Relaxed structures: Cmcm Ta3N5(023) on Cmcm MgTi2O5(023)

1 cell of Ta3N5(023) on 1 of MgTi2O5(023), with [100] along [100]; the film is strained by −3.7% and −4.5% in the plane and +3.6% along its normal. The learned potential PET-MAD placed the film on the substrate, for up to three pairs of terminations. DFT then relaxed up to 6 Å on each side of the interface, with the rest of the substrate held and the rest of the film rigid, and the same atoms of each slab alone.

The interface (14 Mg, 80 N, 70 O, 48 Ta and 28 Ti atoms), relaxed in r2SCAN+rVV10:
240
Lattice="3.7316 0 0 1.8658 17.6438 0 0 0 56" pbc="T T F"
O 3.731 11.516 6.761
O 1.863 17.257 7.164
O 3.729 14.492 7.264
O 1.866 9.31 7.48
Mg 1.863 15.27 7.523
O 3.731 3.353 7.641
Ti 3.731 9.975 7.746
Ti 3.73 1.091 7.978
O 1.865 1.633 8.043
Ti 3.73 12.834 8.041
Ti 1.864 3.682 8.181
Mg 1.866 7.545 8.47
O 1.864 13.081 8.548
O 1.865 5.477 8.565
O 3.733 8.001 8.918
O 3.73 10.972 9.174
O 1.865 15.557 9.51
O 3.732 0.805 9.842
O 1.864 3.429 9.995
O 3.73 13.438 10.227
Mg 1.866 1.419 10.371
Ti 1.861 13.775 10.461
Ti 1.864 5.206 10.635
O 1.866 7.24 10.628
Ti 3.732 7.796 10.801
O 3.731 5.529 10.869
Ti 1.867 16.612 10.939
Mg 3.73 11.444 11.08
O 3.732 17.12 11.227
O 3.732 9.468 11.421
O 1.865 12.113 11.585
O 1.865 15.001 11.895
O 1.866 1.892 12.273
O 1.866 4.783 12.604
O 3.732 7.433 12.771
O 1.866 17.429 12.957
Mg 3.732 5.467 13.073
Ti 1.866 0.185 13.284
O 3.732 11.312 13.301
Ti 3.732 9.139 13.374
Ti 1.866 3.072 13.646
O 1.866 9.589 13.629
Ti 1.866 11.762 13.556
Mg 1.866 15.434 13.857
O 3.732 3.472 13.973
O 1.866 13.469 14.159
O 3.732 16.119 14.326
O 1.866 1.365 14.657
O 3.732 5.896 15.015
O 3.732 8.786 15.346
O 1.866 11.436 15.513
O 1.866 3.789 15.699
Mg 1.866 9.471 15.815
Ti 3.732 4.189 16.026
O 1.866 15.316 16.042
Ti 1.866 13.143 16.116
Ti 3.732 15.766 16.297
Ti 3.732 7.076 16.387
O 3.732 13.593 16.371
Mg 1.866 1.794 16.599
O 1.866 7.476 16.715
O 3.732 17.472 16.901
O 3.732 2.478 17.068
O 3.732 5.369 17.399
O 1.866 9.9 17.756
O 1.866 12.79 18.088
O 3.732 15.44 18.254
O 3.732 7.793 18.441
Mg 3.732 13.474 18.556
O 1.866 1.676 18.784
Ti 1.866 8.193 18.768
Ti 3.732 17.146 18.858
Ti 3.732 2.126 19.039
Ti 1.866 11.079 19.129
O 1.866 17.596 19.113
Mg 3.732 5.798 19.341
O 3.732 11.48 19.456
O 3.732 3.832 19.643
O 1.866 6.482 19.809
O 1.866 9.366 20.134
O 3.732 13.906 20.496
O 3.732 16.788 20.831
O 3.732 1.8 20.999
O 1.866 11.801 21.168
Mg 1.866 17.472 21.323
O 3.732 5.68 21.529
Ti 3.732 12.178 21.514
Ti 3.732 3.5 21.596
O 1.866 3.956 21.848
Ti 1.866 6.125 21.771
Ti 3.732 15.068 21.858
Mg 1.866 9.806 22.079
O 1.866 15.455 22.211
O 1.866 7.83 22.382
O 3.732 10.489 22.531
O 3.732 13.365 22.873
O 3.732 0.213 23.285
O 3.732 3.135 23.563
O 1.866 5.811 23.729
O 3.732 15.801 23.925
Mg 1.866 3.839 24.04
Ti 1.867 7.506 24.322
O 1.866 9.664 24.25
Ti 1.867 16.161 24.259
Ti 3.732 1.452 24.609
O 3.732 7.889 24.637
Ti 3.732 10.126 24.552
Mg 3.732 13.817 24.805
O 1.866 1.786 24.859
O 3.732 11.842 25.133
O 1.867 14.501 25.283
O 1.866 17.294 25.729
N 1.867 4.307 26.043
N 1.867 7.362 26.432
N 3.733 9.79 26.488
N 3.732 2.014 26.668
Ta 1.866 2.637 27.018
Ta 3.732 7.918 26.977
N 3.733 13.669 26.98
Ta 3.732 11.58 27.187
Ta 1.867 14.1 27.407
Ta 1.867 5.439 27.542
Ta 3.732 0.202 27.727
N 1.867 11.912 27.699
N 3.732 6.019 27.85
N 1.866 15.926 28.031
N 1.867 0.753 28.163
N 1.866 3.693 28.645
N 3.733 8.447 28.913
N 3.733 11.388 29.418
N 1.868 13.86 29.479
N 1.867 6.152 29.705
N 3.732 0.199 29.875
Ta 1.867 11.959 29.889
Ta 3.733 6.685 30.006
Ta 1.867 15.653 30.078
Ta 1.866 0.548 30.423
Ta 3.733 9.525 30.519
Ta 1.867 4.27 30.601
N 3.733 16.031 30.618
N 1.867 10.073 30.809
N 1.871 2.361 31.015
N 3.733 4.836 31.086
N 3.732 7.799 31.59
N 1.865 12.511 31.871
N 1.867 15.47 32.36
N 1.862 0.304 32.461
N 3.733 10.241 32.659
N 1.867 4.282 32.841
Ta 3.733 16.026 32.833
Ta 1.867 2.124 33.04
Ta 1.867 10.782 32.955
Ta 3.734 4.63 33.375
Ta 1.867 13.614 33.459
N 3.733 2.472 33.574
Ta 3.733 8.371 33.582
N 3.733 14.156 33.756
N 3.735 6.45 33.955
N 1.867 8.927 34.055
N 1.866 11.887 34.543
N 3.731 16.575 34.819
N 1.867 1.89 35.308
N 3.728 4.368 35.408
N 1.868 14.305 35.606
Ta 3.733 2.446 35.78
N 3.733 8.346 35.788
Ta 3.733 14.846 35.902
Ta 3.733 6.188 35.988
Ta 1.868 8.694 36.322
Ta 1.867 0.035 36.406
N 1.867 6.536 36.522
Ta 1.867 12.435 36.529
N 3.733 0.576 36.703
N 1.869 10.514 36.903
N 3.733 12.991 37.003
N 3.731 15.951 37.49
N 3.731 2.995 37.766
N 3.733 5.954 38.255
N 1.862 8.431 38.356
N 1.868 0.725 38.554
Ta 1.867 6.51 38.728
N 1.867 12.41 38.736
Ta 3.733 1.266 38.85
Ta 1.867 10.252 38.935
Ta 3.734 12.758 39.27
Ta 3.733 4.098 39.354
N 3.733 10.6 39.469
Ta 3.733 16.499 39.477
N 1.867 4.64 39.651
N 3.735 14.578 39.85
N 1.867 17.055 39.95
N 3.731 2.371 40.438
N 1.865 7.059 40.714
N 1.867 10.018 41.203
N 3.728 12.495 41.303
N 3.733 4.789 41.501
Ta 3.733 10.574 41.675
N 3.733 16.474 41.683
Ta 1.867 5.33 41.797
Ta 3.733 14.316 41.883
Ta 1.868 16.821 42.217
Ta 1.867 8.162 42.301
Ta 3.733 2.919 42.424
N 1.867 14.664 42.416
N 3.733 8.704 42.598
N 3.735 0.998 42.798
N 1.867 3.475 42.898
N 1.866 6.435 43.385
N 3.731 11.122 43.661
N 3.731 14.104 44.213
N 1.861 16.566 44.235
N 1.867 8.852 44.439
N 3.732 2.948 44.625
Ta 3.734 9.458 44.676
Ta 3.735 0.714 44.789
Ta 1.865 14.638 44.751
Ta 1.868 3.262 45.157
N 1.867 1.119 45.279
Ta 1.868 7.01 45.34
Ta 3.731 12.273 45.331
N 1.865 12.744 45.554
N 1.869 5.046 45.816
N 3.732 7.536 45.826
N 3.732 10.431 46.314
N 1.865 15.189 46.658
N 3.734 0.426 46.919
Ta 1.868 0.959 47.323
N 1.864 2.924 47.364
N 3.731 12.859 47.418
N 1.865 6.944 47.507
Ta 1.866 4.855 47.813
Ta 3.731 7.376 47.93
Ta 1.867 13.358 47.893
Ta 3.731 10.806 48.281
Ta 1.866 16.247 48.288
N 3.731 5.258 48.507
N 3.733 17.087 48.647
N 1.864 11.402 48.765
N 3.732 8.958 48.869
N 1.869 14.644 49.269

The slab of Cmcm MgTi2O5(023) alone (14 Mg, 70 O and 28 Ti atoms), relaxed in r2SCAN+rVV10:
112
Lattice="3.7316 0 0 1.8658 17.6438 0 0 0 32" pbc="T T F"
O 3.731 11.516 6.556
O 1.863 17.257 6.959
O 3.729 14.492 7.059
O 1.866 9.31 7.275
Mg 1.863 15.27 7.318
O 3.731 3.353 7.436
Ti 3.731 9.975 7.541
Ti 3.73 1.091 7.773
O 1.865 1.633 7.838
Ti 3.73 12.834 7.836
Ti 1.864 3.682 7.976
Mg 1.866 7.545 8.264
O 1.864 13.081 8.343
O 1.865 5.477 8.36
O 3.733 8.001 8.713
O 3.73 10.972 8.969
O 1.865 15.557 9.305
O 3.732 0.805 9.636
O 1.864 3.429 9.79
O 3.73 13.438 10.022
Mg 1.866 1.419 10.166
Ti 1.861 13.775 10.256
Ti 1.864 5.206 10.429
O 1.866 7.24 10.422
Ti 3.732 7.796 10.596
O 3.731 5.529 10.664
Ti 1.867 16.612 10.734
Mg 3.73 11.444 10.875
O 3.732 17.12 11.022
O 3.732 9.468 11.216
O 1.865 12.113 11.38
O 1.865 15.001 11.69
O 1.866 1.892 12.068
O 1.866 4.783 12.399
O 3.732 7.433 12.566
O 1.866 17.429 12.752
Mg 3.732 5.467 12.868
Ti 1.866 0.185 13.079
O 3.732 11.312 13.095
Ti 3.732 9.139 13.169
Ti 1.866 3.072 13.44
O 1.866 9.589 13.424
Ti 1.866 11.762 13.35
Mg 1.866 15.434 13.652
O 3.732 3.472 13.768
O 1.866 13.469 13.954
O 3.732 16.119 14.121
O 1.866 1.365 14.452
O 3.732 5.896 14.81
O 3.732 8.786 15.141
O 1.866 11.436 15.307
O 1.866 3.789 15.494
Mg 1.866 9.471 15.609
Ti 3.732 4.189 15.821
O 1.866 15.316 15.837
Ti 1.866 13.143 15.911
Ti 3.732 15.766 16.092
Ti 3.732 7.076 16.182
O 3.732 13.593 16.166
Mg 1.866 1.794 16.394
O 1.866 7.476 16.51
O 3.732 17.472 16.696
O 3.732 2.478 16.862
O 3.732 5.369 17.194
O 1.866 9.9 17.551
O 1.866 12.79 17.883
O 3.732 15.44 18.049
O 3.732 7.793 18.235
Mg 3.732 13.474 18.351
O 1.866 1.676 18.579
Ti 1.866 8.193 18.563
Ti 3.732 17.146 18.653
Ti 3.732 2.126 18.834
Ti 1.866 11.079 18.924
O 1.866 17.596 18.908
Mg 3.732 5.798 19.136
O 3.732 11.48 19.251
O 3.732 3.832 19.438
O 1.866 6.482 19.604
O 1.866 9.355 19.934
O 3.732 13.909 20.313
O 3.732 16.788 20.615
O 3.732 1.797 20.789
O 1.866 11.784 20.985
Mg 1.866 17.463 21.121
O 3.732 5.729 21.333
Ti 3.732 12.291 21.268
Ti 3.732 3.476 21.402
O 1.866 4.02 21.584
Ti 1.866 6.057 21.562
Ti 3.732 15.133 21.745
Mg 1.867 9.838 21.842
O 1.866 15.48 21.982
O 1.864 7.829 22.207
O 3.732 10.46 22.36
O 3.732 13.357 22.696
O 3.732 0.291 23.031
O 3.732 3.247 23.286
O 1.866 5.784 23.631
Mg 1.866 3.718 23.735
O 3.732 15.844 23.652
Ti 1.864 7.57 24.021
O 1.867 9.627 24.142
Ti 3.733 10.167 24.224
Ti 1.867 16.08 24.159
Ti 3.733 1.292 24.456
O 3.733 7.904 24.549
O 1.866 1.945 24.723
Mg 3.732 13.638 24.677
O 1.866 14.422 24.935
O 3.733 11.651 25.029
O 1.867 17.389 25.443

The strained slab of Cmcm Ta3N5(023) alone (80 N and 48 Ta atoms), relaxed in r2SCAN+rVV10:
128
Lattice="3.7316 0 0 1.8658 17.6438 0 0 0 38.4" pbc="T T F"
N 1.869 4.162 7.532
N 3.735 9.836 7.89
N 1.869 7.405 8.101
N 3.735 1.721 8.205
N 3.735 13.468 8.307
Ta 1.869 2.569 8.515
Ta 3.735 8.03 8.551
Ta 1.869 5.455 8.916
Ta 3.735 11.402 8.877
Ta 1.869 13.955 8.974
N 1.869 11.814 9.327
N 1.869 15.888 9.285
N 3.735 5.95 9.408
Ta 3.735 0.168 9.487
N 1.869 0.694 9.909
N 1.869 3.619 10.141
N 3.736 8.423 10.495
N 1.869 13.822 10.935
N 3.735 11.333 11.024
N 1.869 6.083 11.228
Ta 3.735 6.57 11.483
Ta 1.869 11.857 11.483
N 1.869 17.622 11.55
Ta 1.87 15.537 11.748
Ta 1.87 0.487 12.013
Ta 1.869 4.19 12.036
Ta 3.735 9.389 12.134
N 3.735 15.871 12.225
N 1.87 10.017 12.384
N 1.874 2.276 12.579
N 3.735 4.731 12.591
N 3.735 7.709 13.155
N 1.868 12.441 13.445
N 1.869 15.401 13.934
N 1.865 0.235 14.034
N 3.736 10.172 14.232
N 1.87 4.213 14.414
Ta 3.735 15.957 14.406
Ta 1.87 10.713 14.528
Ta 1.87 2.055 14.614
Ta 3.736 4.561 14.948
Ta 1.869 13.545 15.032
N 3.735 2.403 15.147
Ta 3.735 8.302 15.155
N 3.735 14.087 15.329
N 3.737 6.381 15.528
N 1.869 8.858 15.629
N 1.868 11.818 16.116
N 3.733 16.505 16.392
N 1.869 1.821 16.881
N 3.73 4.298 16.982
N 1.87 14.236 17.18
Ta 3.735 2.377 17.354
N 3.735 8.277 17.362
Ta 3.735 14.777 17.476
Ta 3.735 6.119 17.561
Ta 1.87 8.624 17.896
Ta 3.735 17.609 17.98
N 1.869 6.467 18.095
Ta 1.869 12.366 18.103
N 3.735 0.507 18.277
N 1.872 10.444 18.476
N 3.735 12.922 18.576
N 3.734 15.882 19.064
N 3.733 2.925 19.34
N 3.735 5.885 19.829
N 1.865 8.362 19.929
N 1.87 0.656 20.127
Ta 1.869 6.441 20.301
N 1.87 12.341 20.309
Ta 3.735 1.197 20.423
Ta 1.87 10.183 20.509
Ta 3.736 12.688 20.843
Ta 3.735 4.029 20.927
N 3.735 10.531 21.043
Ta 3.735 16.43 21.05
N 1.869 4.571 21.224
N 3.737 14.508 21.424
N 1.869 16.986 21.524
N 3.734 2.302 22.011
N 1.868 6.989 22.287
N 1.87 9.949 22.776
N 3.73 12.426 22.877
N 3.736 4.72 23.075
Ta 3.735 10.505 23.249
N 3.735 16.405 23.257
Ta 1.87 5.261 23.371
Ta 3.735 14.247 23.456
Ta 1.87 16.752 23.791
Ta 1.869 8.093 23.875
Ta 3.735 2.85 23.998
N 1.869 14.595 23.99
N 3.735 8.635 24.172
N 3.737 0.928 24.371
N 1.869 3.406 24.471
N 1.868 6.366 24.959
N 3.733 11.053 25.235
N 3.734 14.035 25.787
N 1.863 16.497 25.809
N 1.869 8.783 26.012
N 3.735 2.879 26.199
Ta 3.737 9.389 26.25
Ta 1.867 14.569 26.325
Ta 3.737 0.644 26.363
Ta 1.87 3.193 26.73
N 1.869 1.05 26.853
Ta 1.87 6.941 26.914
Ta 3.734 12.204 26.905
N 1.867 12.675 27.127
N 1.872 4.976 27.389
N 3.735 7.467 27.399
N 3.735 10.362 27.888
N 1.867 15.12 28.232
N 3.736 0.357 28.493
Ta 1.87 0.89 28.897
N 1.867 2.855 28.938
N 3.734 12.79 28.991
N 1.867 6.875 29.081
Ta 1.868 4.786 29.386
Ta 3.734 7.307 29.504
Ta 1.869 13.289 29.467
Ta 3.733 10.736 29.854
Ta 1.868 16.178 29.861
N 3.733 5.189 30.08
N 3.735 17.018 30.22
N 1.866 11.333 30.338
N 3.734 8.889 30.442
N 1.871 14.575 30.843
